Relaxed structures from a DFT study of Re at the coincidence interface of Mo(110) with β-Si3N4(0001)

They can include metastable forms and reference structures, such as a clean host or a free molecule. Learned potentials proposed many of the starting structures, and made any amorphous part.

A periodic cell (Mo89N64ReSi48), relaxed in r2SCAN with the first 43 atoms held:
202
Lattice="0 7.7175 0 -13.6428 0 0 -1.589 -1.1952 25.0863" pbc="T T T"
Mo -8.42 0.877 0.298
Mo -11.044 1.123 0.42
Mo -5.679 1.087 0.377
Mo -12.134 3.573 0.398
Mo -6.43 3.648 0.365
Mo -1.152 3.65 0.389
Mo -9.145 3.692 0.401
Mo -12.894 6.326 0.419
Mo -1.97 6.362 0.403
Mo -0.095 1.065 0.539
Mo -3.803 3.901 0.468
Mo -4.747 6.328 0.488
Mo -2.956 1.171 0.599
Mo -10.226 6.048 0.669
Mo -7.429 6.262 0.733
N -11.529 1.501 22.033
N -2.222 1.028 22.066
N -6.637 1.457 22.091
Si -14.833 2.458 22.116
N -9.056 4.964 22.099
N -4.761 5.199 22.065
N -13.46 5.405 22.12
Si -10.848 -0.092 22.189
Si -8.401 1.648 22.213
Si -4.013 3.615 22.18
N -2.261 3.849 22.215
Si -1.586 5.47 22.223
Si -7.99 6.339 22.232
N -9.079 0.025 22.329
N -4.514 -0.034 23.431
Si -12.052 2.371 23.426
N -13.751 2.521 23.428
Si -2.784 0.249 23.51
Si -5.623 1.343 23.496
Si -12.49 5.491 23.542
Si -5.175 6.053 23.508
N -11.491 -0.788 23.635
N -8.998 2.539 23.582
N -4.45 2.666 23.573
N -11.335 4.028 23.596
Si -9.538 4.213 23.588
N -6.906 6.341 23.62
N -2.11 6.243 23.74
Mo -10.156 2.355 2.578
Mo -7.411 2.399 2.604
Mo -0.17 4.973 2.605
Mo -11.983 7.513 2.644
Mo -6.502 -0.108 2.721
Mo -12.904 2.39 2.699
Mo -4.703 2.437 2.676
Mo -1.973 2.444 2.659
Mo -11.081 4.908 2.685
Mo -8.313 4.923 2.746
Mo -5.595 4.965 2.725
Mo -2.883 5.009 2.679
Mo -9.25 7.546 2.686
Mo -1.072 7.535 2.674
Mo -3.809 7.553 2.681
Mo -13.806 1.11 4.887
Mo -11.074 1.098 4.899
Mo -8.359 1.109 4.891
Mo -5.607 1.119 4.892
Mo -2.88 1.114 4.909
Mo -11.992 3.661 4.896
Mo -9.256 3.662 4.892
Mo -6.515 3.673 4.911
Mo -3.778 3.69 4.912
Mo -1.066 3.695 4.91
Mo -12.891 6.247 4.89
Mo -10.173 6.247 4.897
Mo -7.434 6.254 4.919
Mo -4.706 6.253 4.917
Mo -1.97 6.258 4.914
Mo -11.99 -0.178 7.123
Mo -9.253 -0.176 7.115
Mo -6.518 -0.177 7.142
Mo -3.78 -0.171 7.142
Mo -1.066 -0.169 7.137
Mo -12.897 2.403 7.132
Mo -10.171 2.394 7.117
Mo -7.423 2.405 7.119
Mo -4.691 2.404 7.124
Mo -1.977 2.406 7.139
Mo -11.082 4.958 7.126
Mo -8.351 4.965 7.116
Mo -5.594 4.977 7.141
Mo -13.798 4.962 7.157
Mo -2.877 4.985 7.16
Mo -5.626 1.048 9.316
Mo -11.083 1.127 9.325
Mo -8.336 1.114 9.319
Mo -9.255 3.674 9.334
Mo -6.527 3.694 9.296
Mo -10.168 6.211 9.35
Mo -7.428 6.231 9.349
Mo -12.881 6.256 9.335
Mo -2.896 1.091 9.368
Mo -13.826 1.172 9.368
Re -11.959 3.659 9.393
Mo -3.787 3.696 9.389
Mo -1.076 3.7 9.395
Mo -4.724 6.243 9.432
Mo -1.995 6.27 9.421
Mo -9.196 -0.15 11.4
Mo -4.756 2.418 11.371
Mo -12.019 -0.151 11.467
Mo -1.043 -0.174 11.543
Mo -7.401 2.415 11.486
Mo -13.58 4.96 11.487
Mo -6.494 -0.092 11.625
Mo -10.201 2.348 11.578
Mo -12.891 2.352 11.593
Mo -8.313 4.841 11.552
Mo -10.958 5.036 11.598
Mo -5.668 5.038 11.647
Mo -2.079 2.272 11.726
Mo -2.863 5 11.66
Mo -3.799 -0.065 11.758
N -2.351 0.673 13.132
N -11.558 1.413 13.346
N -6.795 1.328 13.446
N -2.359 3.644 13.358
Si -4.105 3.515 13.497
N -9.153 4.984 13.512
N -4.661 5.183 13.496
Si -1.34 6.104 13.462
Si -10.902 -0.304 13.574
Si -8.534 1.595 13.573
Si -14.302 3.351 13.59
Si -8.02 6.331 13.569
N -9.172 -0.042 13.657
N -13.661 5.001 13.783
N -4.598 0.014 14.707
Si -2.837 0.252 14.802
Si -5.704 1.399 14.828
N -11.365 3.85 14.844
Si -12.044 2.224 14.853
Si -9.616 4.073 14.898
Si -5.25 6.095 14.855
N -13.784 2.464 14.978
N -8.917 2.476 15.009
N -4.617 2.769 14.971
Si -12.44 5.213 15.011
N -7.011 6.259 14.982
N -2.032 6.436 14.994
N -11.455 6.656 15.026
N -2.327 1.084 16.281
N -11.59 1.399 16.337
N -6.629 1.425 16.341
Si -1.228 2.456 16.33
N -2.277 3.879 16.282
N -4.773 5.279 16.338
Si -10.858 -0.199 16.424
N -9.099 -0.011 16.398
Si -8.386 1.606 16.413
Si -4.046 3.669 16.353
N -9.116 4.898 16.372
N -13.434 5.296 16.444
Si -1.552 5.487 16.376
Si -8.04 6.291 16.405
N -4.567 0.015 17.734
Si -2.809 0.212 17.743
Si -5.616 1.433 17.768
Si -12.113 2.267 17.762
N -13.885 2.408 17.779
N -8.864 2.471 17.846
N -4.552 2.843 17.801
N -11.391 3.878 17.796
Si -9.624 4.064 17.815
Si -5.282 6.118 17.781
N -7.048 6.279 17.84
N -2.05 6.335 17.817
Si -12.435 5.298 17.86
N -11.369 6.704 17.871
N -2.289 1.032 19.201
N -11.604 1.44 19.211
N -6.599 1.463 19.226
Si -1.229 2.445 19.218
N -2.273 3.867 19.238
N -4.795 5.264 19.223
Si -10.842 -0.152 19.292
N -9.082 0.023 19.319
Si -8.362 1.633 19.29
Si -4.033 3.671 19.25
N -9.101 4.908 19.252
N -13.434 5.345 19.286
Si -1.565 5.481 19.276
Si -8.037 6.316 19.293
Si -2.8 0.191 20.648
Si -12.102 2.321 20.624
N -13.868 2.449 20.641
N -11.359 -0.964 20.747
N -4.562 0.003 20.676
Si -5.607 1.428 20.662
N -8.862 2.483 20.727
N -4.522 2.813 20.69
N -11.383 3.932 20.714
Si -9.605 4.088 20.704
Si -12.428 5.352 20.708
Si -5.279 6.104 20.669
N -7.038 6.31 20.73
N -2.075 6.305 20.731

A periodic cell (Mo89N64ReSi48), relaxed in r2SCAN with the first 43 atoms held:
202
Lattice="0 7.7175 0 -13.6428 0 0 -1.589 -1.1952 25.0863" pbc="T T T"
Mo -8.42 0.877 0.298
Mo -11.044 1.123 0.42
Mo -5.679 1.087 0.377
Mo -12.134 3.573 0.398
Mo -6.43 3.648 0.365
Mo -1.152 3.65 0.389
Mo -9.145 3.692 0.401
Mo -12.894 6.326 0.419
Mo -1.97 6.362 0.403
Mo -0.095 1.065 0.539
Mo -3.803 3.901 0.468
Mo -4.747 6.328 0.488
Mo -2.956 1.171 0.599
Mo -10.226 6.048 0.669
Mo -7.429 6.262 0.733
N -11.529 1.501 22.033
N -2.222 1.028 22.066
N -6.637 1.457 22.091
Si -14.833 2.458 22.116
N -9.056 4.964 22.099
N -4.761 5.199 22.065
N -13.46 5.405 22.12
Si -10.848 -0.092 22.189
Si -8.401 1.648 22.213
Si -4.013 3.615 22.18
N -2.261 3.849 22.215
Si -1.586 5.47 22.223
Si -7.99 6.339 22.232
N -9.079 0.025 22.329
N -4.514 -0.034 23.431
Si -12.052 2.371 23.426
N -13.751 2.521 23.428
Si -2.784 0.249 23.51
Si -5.623 1.343 23.496
Si -12.49 5.491 23.542
Si -5.175 6.053 23.508
N -11.491 -0.788 23.635
N -8.998 2.539 23.582
N -4.45 2.666 23.573
N -11.335 4.028 23.596
Si -9.538 4.213 23.588
N -6.906 6.341 23.62
N -2.11 6.243 23.74
Mo -10.155 2.356 2.578
Mo -7.41 2.4 2.603
Mo -0.17 4.974 2.604
Mo -11.983 7.514 2.646
Mo -6.501 -0.107 2.719
Mo -12.904 2.392 2.699
Mo -4.703 2.438 2.676
Mo -1.973 2.445 2.659
Mo -11.08 4.909 2.685
Mo -8.313 4.924 2.746
Mo -5.594 4.967 2.724
Mo -2.883 5.01 2.678
Mo -9.249 7.547 2.684
Mo -1.072 7.537 2.673
Mo -3.81 7.555 2.681
Mo -13.806 1.114 4.891
Mo -11.071 1.098 4.897
Mo -8.356 1.106 4.883
Mo -5.608 1.122 4.892
Mo -2.884 1.12 4.913
Mo -11.991 3.663 4.894
Mo -9.252 3.661 4.891
Mo -6.515 3.676 4.912
Mo -3.78 3.694 4.913
Mo -1.068 3.698 4.908
Mo -12.891 6.249 4.89
Mo -10.17 6.245 4.904
Mo -7.432 6.255 4.92
Mo -4.706 6.258 4.913
Mo -1.973 6.263 4.909
Mo -11.99 -0.176 7.121
Mo -9.246 -0.172 7.116
Mo -6.518 -0.174 7.143
Mo -3.783 -0.17 7.143
Mo -1.07 -0.168 7.136
Mo -12.897 2.401 7.127
Mo -10.162 2.393 7.109
Mo -7.419 2.409 7.121
Mo -4.699 2.412 7.133
Mo -1.98 2.409 7.141
Mo -13.803 4.969 7.147
Mo -11.077 4.959 7.126
Mo -8.342 4.965 7.124
Mo -5.594 4.979 7.146
Mo -2.881 4.987 7.157
Mo -11.078 1.129 9.324
Mo -8.328 1.132 9.321
Mo -5.628 1.05 9.316
Mo -9.245 3.674 9.337
Re -6.531 3.7 9.305
Mo -10.161 6.229 9.349
Mo -12.882 6.257 9.334
Mo -2.902 1.088 9.367
Mo -13.831 1.162 9.366
Mo -11.961 3.664 9.381
Mo -3.786 3.698 9.388
Mo -1.075 3.702 9.392
Mo -7.426 6.232 9.353
Mo -4.73 6.233 9.433
Mo -1.999 6.267 9.421
Mo -9.19 -0.145 11.401
Mo -4.762 2.433 11.355
Mo -1.046 -0.176 11.545
Mo -12.02 -0.141 11.469
Mo -7.4 2.41 11.491
Mo -8.313 4.836 11.549
Mo -13.594 4.972 11.502
Mo -6.49 -0.088 11.628
Mo -10.196 2.344 11.592
Mo -12.894 2.361 11.586
Mo -10.969 5.037 11.595
Mo -5.673 5.046 11.647
Mo -2.085 2.274 11.724
Mo -2.87 5 11.662
Mo -3.799 -0.061 11.753
N -2.353 0.672 13.135
N -11.555 1.409 13.346
N -6.799 1.328 13.448
N -2.365 3.64 13.359
Si -4.112 3.505 13.494
N -9.145 4.979 13.511
N -4.669 5.174 13.496
Si -1.354 6.101 13.467
Si -10.901 -0.308 13.573
Si -8.536 1.592 13.58
Si -14.308 3.35 13.591
Si -8.017 6.328 13.567
N -9.172 -0.047 13.659
N -13.67 5.001 13.79
N -4.602 0.011 14.708
Si -2.842 0.253 14.804
Si -5.707 1.395 14.83
N -11.367 3.849 14.841
Si -12.045 2.221 14.851
Si -9.617 4.072 14.897
Si -5.253 6.09 14.855
N -13.786 2.461 14.976
N -8.92 2.474 15.014
N -4.619 2.763 14.972
Si -12.444 5.212 15.012
N -7.012 6.258 14.983
N -2.039 6.435 14.999
N -11.456 6.653 15.025
N -2.329 1.083 16.282
N -11.592 1.397 16.335
N -6.631 1.423 16.342
Si -1.229 2.454 16.329
N -2.278 3.877 16.282
N -4.775 5.276 16.338
Si -10.86 -0.2 16.424
N -9.101 -0.013 16.399
Si -8.388 1.604 16.416
Si -4.047 3.666 16.352
N -9.118 4.897 16.372
N -13.436 5.295 16.446
Si -1.555 5.485 16.378
Si -8.042 6.29 16.405
N -4.568 0.013 17.734
Si -2.811 0.211 17.744
Si -5.617 1.431 17.769
Si -12.114 2.266 17.761
N -13.886 2.407 17.778
N -8.866 2.47 17.848
N -4.553 2.841 17.802
N -11.392 3.877 17.796
Si -9.626 4.063 17.815
Si -5.283 6.116 17.781
N -7.049 6.278 17.84
N -2.052 6.334 17.818
Si -12.437 5.297 17.861
N -11.371 6.703 17.871
N -2.289 1.031 19.201
N -11.605 1.439 19.21
N -6.599 1.462 19.226
Si -1.23 2.444 19.218
N -2.274 3.866 19.238
N -4.796 5.263 19.223
Si -10.842 -0.152 19.292
N -9.083 0.023 19.319
Si -8.363 1.632 19.291
Si -4.034 3.67 19.25
N -9.102 4.908 19.252
N -13.435 5.344 19.287
Si -1.565 5.48 19.277
Si -8.037 6.316 19.293
Si -2.801 0.191 20.648
Si -12.103 2.321 20.624
N -13.868 2.448 20.641
N -11.36 -0.964 20.747
N -4.562 0.003 20.676
Si -5.607 1.427 20.662
N -8.862 2.483 20.728
N -4.523 2.813 20.691
N -11.383 3.931 20.714
Si -9.605 4.088 20.704
Si -12.429 5.352 20.709
Si -5.28 6.104 20.669
N -7.038 6.31 20.73
N -2.075 6.305 20.731

A periodic cell (Mo89N64ReSi48), relaxed in r2SCAN with the first 43 atoms held:
202
Lattice="0 7.7175 0 -13.6428 0 0 -1.589 -1.1952 25.0863" pbc="T T T"
Mo -8.42 0.877 0.298
Mo -11.044 1.123 0.42
Mo -5.679 1.087 0.377
Mo -12.134 3.573 0.398
Mo -6.43 3.648 0.365
Mo -1.152 3.65 0.389
Mo -9.145 3.692 0.401
Mo -12.894 6.326 0.419
Mo -1.97 6.362 0.403
Mo -0.095 1.065 0.539
Mo -3.803 3.901 0.468
Mo -4.747 6.328 0.488
Mo -2.956 1.171 0.599
Mo -10.226 6.048 0.669
Mo -7.429 6.262 0.733
N -11.529 1.501 22.033
N -2.222 1.028 22.066
N -6.637 1.457 22.091
Si -14.833 2.458 22.116
N -9.056 4.964 22.099
N -4.761 5.199 22.065
N -13.46 5.405 22.12
Si -10.848 -0.092 22.189
Si -8.401 1.648 22.213
Si -4.013 3.615 22.18
N -2.261 3.849 22.215
Si -1.586 5.47 22.223
Si -7.99 6.339 22.232
N -9.079 0.025 22.329
N -4.514 -0.034 23.431
Si -12.052 2.371 23.426
N -13.751 2.521 23.428
Si -2.784 0.249 23.51
Si -5.623 1.343 23.496
Si -12.49 5.491 23.542
Si -5.175 6.053 23.508
N -11.491 -0.788 23.635
N -8.998 2.539 23.582
N -4.45 2.666 23.573
N -11.335 4.028 23.596
Si -9.538 4.213 23.588
N -6.906 6.341 23.62
N -2.11 6.243 23.74
Mo -10.159 2.354 2.578
Mo -7.413 2.397 2.601
Mo -0.176 4.973 2.602
Mo -11.988 7.513 2.643
Mo -6.505 -0.11 2.721
Mo -12.91 2.39 2.695
Mo -4.708 2.436 2.675
Mo -1.979 2.443 2.659
Mo -11.086 4.906 2.681
Mo -8.317 4.921 2.744
Mo -5.599 4.964 2.722
Mo -2.891 5.008 2.676
Mo -9.253 7.545 2.68
Mo -1.079 7.535 2.669
Mo -3.816 7.554 2.68
Mo -13.816 1.114 4.887
Mo -11.08 1.095 4.885
Mo -8.362 1.104 4.884
Mo -5.614 1.118 4.891
Mo -2.893 1.114 4.91
Mo -12.002 3.659 4.886
Mo -9.261 3.658 4.885
Mo -6.522 3.67 4.91
Mo -3.79 3.69 4.912
Mo -1.082 3.696 4.902
Mo -12.904 6.247 4.882
Mo -10.181 6.246 4.892
Mo -7.439 6.252 4.915
Mo -4.717 6.251 4.918
Mo -1.984 6.261 4.908
Mo -12.008 -0.181 7.11
Mo -9.259 -0.176 7.103
Mo -6.529 -0.179 7.145
Mo -3.795 -0.173 7.145
Mo -1.089 -0.175 7.13
Mo -12.917 2.389 7.11
Mo -10.177 2.385 7.101
Mo -7.431 2.4 7.115
Mo -4.709 2.405 7.13
Mo -1.994 2.404 7.139
Mo -13.82 4.962 7.142
Mo -11.092 4.957 7.105
Mo -8.36 4.959 7.109
Mo -5.607 4.973 7.146
Mo -2.897 4.984 7.158
Mo -5.643 1.049 9.319
Mo -11.094 1.117 9.319
Mo -8.353 1.105 9.331
Mo -9.25 3.661 9.31
Mo -6.557 3.698 9.314
Mo -10.175 6.223 9.31
Mo -12.913 6.262 9.308
Mo -2.916 1.089 9.373
Mo -13.843 1.161 9.365
Mo -11.973 3.654 9.357
Mo -3.805 3.691 9.396
Mo -1.098 3.704 9.39
Mo -7.452 6.227 9.351
Mo -4.746 6.241 9.441
Mo -2.017 6.268 9.424
Mo -9.235 -0.193 11.412
Mo -4.78 2.415 11.38
Re -11.04 4.985 11.397
Mo -1.05 -0.176 11.539
Mo -12.025 -0.146 11.474
Mo -7.439 2.41 11.489
Mo -13.613 4.975 11.496
Mo -6.512 -0.1 11.629
Mo -10.225 2.345 11.591
Mo -12.912 2.373 11.584
Mo -8.384 4.837 11.599
Mo -5.684 5.05 11.645
Mo -2.087 2.276 11.725
Mo -2.889 5.004 11.675
Mo -3.812 -0.057 11.777
N -2.342 0.676 13.134
N -11.542 1.422 13.354
N -2.361 3.638 13.363
N -6.795 1.327 13.451
Si -4.109 3.515 13.502
N -4.653 5.187 13.498
Si -1.341 6.108 13.469
Si -10.9 -0.288 13.573
Si -8.535 1.584 13.583
Si -14.302 3.351 13.593
N -8.977 4.947 13.578
Si -7.96 6.354 13.595
N -9.164 -0.059 13.663
N -13.664 5 13.788
N -4.579 0.025 14.704
Si -2.823 0.263 14.806
Si -5.699 1.4 14.833
N -11.338 3.859 14.841
Si -12.026 2.235 14.857
Si -9.582 4.07 14.917
Si -5.223 6.104 14.866
N -13.768 2.471 14.98
N -8.919 2.459 15.021
N -4.615 2.773 14.978
Si -12.427 5.212 15.002
N -6.969 6.3 15.016
N -2.025 6.443 15.001
N -11.44 6.653 15.017
N -2.314 1.09 16.284
N -11.58 1.398 16.338
N -6.621 1.428 16.347
Si -1.214 2.461 16.332
N -2.264 3.882 16.282
N -4.751 5.283 16.346
Si -10.848 -0.201 16.422
N -9.089 -0.017 16.405
Si -8.378 1.599 16.422
Si -4.033 3.671 16.357
N -9.092 4.895 16.389
N -13.42 5.296 16.44
Si -1.539 5.489 16.377
Si -8.021 6.293 16.419
N -4.557 0.018 17.735
Si -2.799 0.215 17.744
Si -5.608 1.435 17.772
Si -12.103 2.266 17.763
N -13.874 2.41 17.782
N -4.543 2.844 17.805
N -11.381 3.877 17.798
Si -9.614 4.062 17.824
Si -5.27 6.121 17.787
N -2.039 6.338 17.817
N -8.859 2.467 17.852
Si -12.426 5.297 17.858
N -7.034 6.281 17.854
N -11.361 6.703 17.869
N -2.282 1.033 19.202
N -11.599 1.438 19.213
N -6.593 1.463 19.228
Si -1.223 2.447 19.219
N -2.266 3.868 19.238
N -4.785 5.266 19.228
Si -10.836 -0.153 19.293
N -9.077 0.021 19.323
Si -8.357 1.631 19.294
Si -4.026 3.672 19.253
N -9.095 4.908 19.259
N -13.428 5.344 19.284
Si -1.557 5.483 19.276
Si -8.03 6.315 19.3
Si -2.797 0.192 20.647
Si -12.1 2.321 20.625
N -13.865 2.449 20.643
N -11.357 -0.964 20.747
N -4.558 0.004 20.676
Si -5.604 1.428 20.664
N -8.86 2.482 20.729
N -4.519 2.813 20.691
N -11.38 3.931 20.715
Si -9.603 4.086 20.706
Si -12.426 5.351 20.709
Si -5.276 6.106 20.671
N -7.034 6.31 20.735
N -2.071 6.306 20.73

A periodic cell (Mo89N64ReSi48), relaxed in r2SCAN with the first 43 atoms held:
202
Lattice="0 7.7175 0 -13.6428 0 0 -1.589 -1.1952 25.0863" pbc="T T T"
Mo -8.42 0.877 0.298
Mo -11.044 1.123 0.42
Mo -5.679 1.087 0.377
Mo -12.134 3.573 0.398
Mo -6.43 3.648 0.365
Mo -1.152 3.65 0.389
Mo -9.145 3.692 0.401
Mo -12.894 6.326 0.419
Mo -1.97 6.362 0.403
Mo -0.095 1.065 0.539
Mo -3.803 3.901 0.468
Mo -4.747 6.328 0.488
Mo -2.956 1.171 0.599
Mo -10.226 6.048 0.669
Mo -7.429 6.262 0.733
N -11.529 1.501 22.033
N -2.222 1.028 22.066
N -6.637 1.457 22.091
Si -14.833 2.458 22.116
N -9.056 4.964 22.099
N -4.761 5.199 22.065
N -13.46 5.405 22.12
Si -10.848 -0.092 22.189
Si -8.401 1.648 22.213
Si -4.013 3.615 22.18
N -2.261 3.849 22.215
Si -1.586 5.47 22.223
Si -7.99 6.339 22.232
N -9.079 0.025 22.329
N -4.514 -0.034 23.431
Si -12.052 2.371 23.426
N -13.751 2.521 23.428
Si -2.784 0.249 23.51
Si -5.623 1.343 23.496
Si -12.49 5.491 23.542
Si -5.175 6.053 23.508
N -11.491 -0.788 23.635
N -8.998 2.539 23.582
N -4.45 2.666 23.573
N -11.335 4.028 23.596
Si -9.538 4.213 23.588
N -6.906 6.341 23.62
N -2.11 6.243 23.74
Mo -10.155 2.355 2.578
Mo -7.41 2.399 2.602
Mo -0.169 4.973 2.604
Mo -11.983 7.514 2.644
Mo -6.5 -0.108 2.72
Mo -12.904 2.391 2.699
Mo -4.703 2.437 2.676
Mo -1.973 2.444 2.659
Mo -11.08 4.909 2.685
Mo -8.312 4.923 2.746
Mo -5.594 4.965 2.725
Mo -2.883 5.01 2.679
Mo -9.249 7.547 2.683
Mo -1.072 7.535 2.673
Mo -3.809 7.554 2.681
Mo -13.803 1.113 4.891
Mo -11.071 1.098 4.898
Mo -8.354 1.109 4.886
Mo -5.606 1.121 4.891
Mo -2.879 1.116 4.91
Mo -11.99 3.662 4.893
Mo -9.251 3.662 4.89
Mo -6.512 3.675 4.912
Mo -3.777 3.692 4.912
Mo -1.066 3.697 4.908
Mo -12.891 6.249 4.891
Mo -10.172 6.249 4.901
Mo -7.431 6.255 4.92
Mo -4.705 6.255 4.918
Mo -1.97 6.261 4.908
Mo -11.99 -0.176 7.126
Mo -9.247 -0.174 7.116
Mo -6.515 -0.174 7.143
Mo -3.781 -0.174 7.138
Mo -1.07 -0.167 7.14
Mo -12.896 2.402 7.128
Mo -10.161 2.391 7.109
Mo -7.419 2.406 7.117
Mo -4.687 2.407 7.126
Mo -1.975 2.406 7.14
Mo -13.8 4.968 7.147
Mo -11.078 4.961 7.122
Mo -8.347 4.968 7.117
Mo -5.59 4.976 7.147
Mo -2.875 4.987 7.159
Mo -11.075 1.124 9.324
Mo -8.328 1.122 9.324
Mo -5.626 1.059 9.316
Mo -9.244 3.675 9.333
Mo -6.527 3.701 9.301
Mo -10.16 6.225 9.35
Mo -12.883 6.251 9.338
Mo -2.895 1.1 9.374
Mo -13.825 1.161 9.368
Mo -11.95 3.659 9.384
Mo -3.774 3.703 9.391
Mo -1.075 3.7 9.398
Mo -7.422 6.239 9.352
Mo -4.718 6.25 9.435
Mo -1.99 6.27 9.422
Mo -9.188 -0.152 11.405
Mo -4.743 2.433 11.361
Mo -12.024 -0.157 11.467
Mo -1.046 -0.175 11.548
Mo -7.401 2.419 11.498
Mo -13.589 4.944 11.51
Mo -6.479 -0.077 11.63
Mo -10.188 2.338 11.592
Mo -12.882 2.352 11.588
Mo -8.315 4.843 11.557
Mo -10.97 5.027 11.597
Mo -3.788 -0.016 11.725
Re -2.025 2.28 11.7
Mo -2.867 4.992 11.674
Mo -5.662 5.052 11.65
N -2.344 0.697 13.119
N -11.556 1.409 13.342
N -2.396 3.606 13.337
N -6.802 1.324 13.456
Si -4.147 3.512 13.499
N -9.144 4.978 13.52
N -4.666 5.187 13.505
Si -1.352 6.098 13.46
Si -10.905 -0.311 13.57
Si -8.538 1.59 13.582
Si -14.336 3.335 13.588
Si -8.02 6.329 13.575
N -9.176 -0.048 13.662
N -13.689 4.982 13.794
N -4.598 0.021 14.716
Si -2.841 0.268 14.797
Si -5.713 1.396 14.836
Si -12.05 2.22 14.847
N -11.372 3.847 14.84
Si -9.621 4.07 14.902
Si -5.25 6.103 14.86
N -13.795 2.45 14.966
N -8.925 2.472 15.017
N -4.635 2.771 14.98
Si -12.451 5.207 15.009
N -7.011 6.264 14.987
N -2.035 6.451 14.99
N -11.464 6.65 15.022
N -2.334 1.092 16.282
N -11.598 1.396 16.332
N -6.637 1.422 16.348
Si -1.232 2.459 16.328
N -2.281 3.885 16.27
N -4.774 5.283 16.342
Si -10.866 -0.202 16.421
N -9.107 -0.014 16.4
Si -8.393 1.603 16.419
Si -4.052 3.672 16.354
N -9.12 4.896 16.375
N -13.44 5.295 16.445
Si -1.558 5.494 16.371
Si -8.044 6.29 16.408
N -4.571 0.017 17.738
Si -2.814 0.215 17.743
Si -5.62 1.435 17.772
Si -12.116 2.267 17.759
N -13.888 2.411 17.775
N -8.87 2.47 17.85
N -4.555 2.845 17.803
N -11.395 3.877 17.794
Si -9.628 4.063 17.817
Si -5.285 6.121 17.784
N -7.051 6.279 17.842
N -2.053 6.339 17.815
Si -12.44 5.297 17.859
N -11.374 6.704 17.87
N -2.29 1.033 19.201
N -11.608 1.439 19.209
N -6.601 1.464 19.229
Si -1.231 2.447 19.217
N -2.275 3.869 19.234
N -4.796 5.265 19.224
Si -10.845 -0.152 19.291
N -9.085 0.023 19.32
Si -8.365 1.633 19.292
Si -4.036 3.673 19.251
N -9.104 4.909 19.253
N -13.437 5.345 19.286
Si -1.567 5.483 19.274
Si -8.039 6.316 19.295
Si -2.801 0.192 20.648
Si -12.104 2.321 20.623
N -13.869 2.449 20.64
N -11.361 -0.963 20.746
N -4.563 0.004 20.677
Si -5.608 1.428 20.663
N -8.864 2.483 20.729
N -4.523 2.814 20.69
N -11.384 3.932 20.714
Si -9.607 4.088 20.705
Si -12.43 5.352 20.708
Si -5.28 6.105 20.67
N -7.039 6.31 20.73
N -2.075 6.306 20.73
